Relaxed crystal structures

Sc2Ni2Sn (P4/mbm), relaxed in PBE:
{"group": "P4/mbm", "cell": {"a": 7.123, "c": 3.388}, "sites": [["Sc", "4h", 0.1694, 0.6694, 0.5], ["Ni", "4g", 0.3762, 0.8762, 0], ["Sn", "2a", 0, 0, 0]]}

Sc3SnB4 (P-6m2), relaxed in PBE:
{"group": "P-6m2", "cell": {"a": 3.193, "c": 11.929}, "sites": [["Sc", "1a", 0, 0, 0], ["Sc", "2g", 0, 0, 0.2877], ["B", "2h", "1/3", "2/3", 0.1481], ["B", "2i", "2/3", "1/3", 0.1491], ["Sn", "1d", "1/3", "2/3", 0.5]]}

Sc3SnB4 (R-3m), no spin, relaxed in PBE:
{"group": "R-3m", "cell": {"a": 3.192, "c": 35.879}, "sites": [["Sc", "3a", 0, 0, 0], ["Sc", "6c", 0, 0, 0.0956], ["B", "6c", 0, 0, 0.3826], ["B", "6c", 0, 0, 0.7162], ["Sn", "3b", 0, 0, 0.5]]}

Sc3SnB5 (P-6m2), relaxed in PBE:
{"group": "P-6m2", "cell": {"a": 3.17, "c": 25.512}, "sites": [["Sc", "2g", 0, 0, 0.0689], ["Sc", "2g", 0, 0, 0.2063], ["Sc", "2g", 0, 0, 0.342], ["B", "1c", "1/3", "2/3", 0], ["B", "1e", "2/3", "1/3", 0], ["B", "2h", "1/3", "2/3", 0.1376], ["B", "2i", "2/3", "1/3", 0.1376], ["B", "2h", "1/3", "2/3", 0.2758], ["B", "2i", "2/3", "1/3", 0.2761], ["Sn", "2h", "1/3", "2/3", 0.441]]}

Sc6SnB10 (P-6m2), no spin, relaxed in PBE:
{"group": "P-6m2", "cell": {"a": 3.167, "c": 22.473}, "sites": [["Sc", "2g", 0, 0, 0.0782], ["Sc", "2g", 0, 0, 0.2341], ["Sc", "2g", 0, 0, 0.3874], ["B", "1c", "1/3", "2/3", 0], ["B", "1e", "2/3", "1/3", 0], ["B", "2h", "1/3", "2/3", 0.1564], ["B", "2i", "2/3", "1/3", 0.1564], ["B", "2h", "1/3", "2/3", 0.3133], ["B", "2i", "2/3", "1/3", 0.3137], ["Sn", "1d", "1/3", "2/3", 0.5]]}

Sc2SnB2 (P-6m2), no spin, relaxed in PBE:
{"group": "P-6m2", "cell": {"a": 3.224, "c": 8.392}, "sites": [["Sc", "2g", 0, 0, 0.2006], ["B", "1c", "1/3", "2/3", 0], ["B", "1e", "2/3", "1/3", 0], ["Sn", "1d", "1/3", "2/3", 0.5]]}

Sc3SnB4 (Pmmm), relaxed in PBE:
{"group": "Pmmm", "cell": {"a": 3.187, "b": 3.662, "c": 8.787}, "sites": [["Sc", "1a", 0, 0, 0], ["Sc", "2s", 0.5, 0, 0.2977], ["B", "2t", 0.5, 0.5, 0.1041], ["B", "2r", 0, 0.5, 0.1969], ["Sn", "1g", 0, 0.5, 0.5]]}

Sc7Sn2B10 (P-6m2), relaxed in PBE:
{"group": "P-6m2", "cell": {"a": 3.185, "c": 27.377}, "sites": [["Sc", "1a", 0, 0, 0], ["Sc", "2g", 0, 0, 0.1255], ["Sc", "2g", 0, 0, 0.3106], ["Sc", "2g", 0, 0, 0.4363], ["B", "2h", "1/3", "2/3", 0.0646], ["B", "2i", "2/3", "1/3", 0.065], ["B", "2h", "1/3", "2/3", 0.3712], ["B", "2i", "2/3", "1/3", 0.3709], ["B", "1d", "1/3", "2/3", 0.5], ["B", "1f", "2/3", "1/3", 0.5], ["Sn", "2h", "1/3", "2/3", 0.2181]]}

Sc6Co2Sn (Immm), relaxed in PBE:
{"group": "Immm", "cell": {"a": 8.837, "b": 8.925, "c": 9.284}, "sites": [["Sc", "8n", 0.2837, 0.1873, 0], ["Sc", "8m", 0.3069, 0, 0.3231], ["Sc", "8l", 0, 0.2147, 0.2372], ["Co", "4j", 0.5, 0, 0.1203], ["Co", "4g", 0, 0.3452, 0], ["Sn", "2c", 0.5, 0.5, 0], ["Sn", "2a", 0, 0, 0]]}

Sc6AlSnB2 (Fm-3m), relaxed in PBE:
{"group": "Fm-3m", "cell": {"a": 9.296}, "sites": [["Sc", "24d", 0, 0.25, 0.25], ["Sn", "4a", 0, 0, 0], ["Al", "4b", 0.5, 0.5, 0.5], ["B", "8c", 0.25, 0.25, 0.25]]}
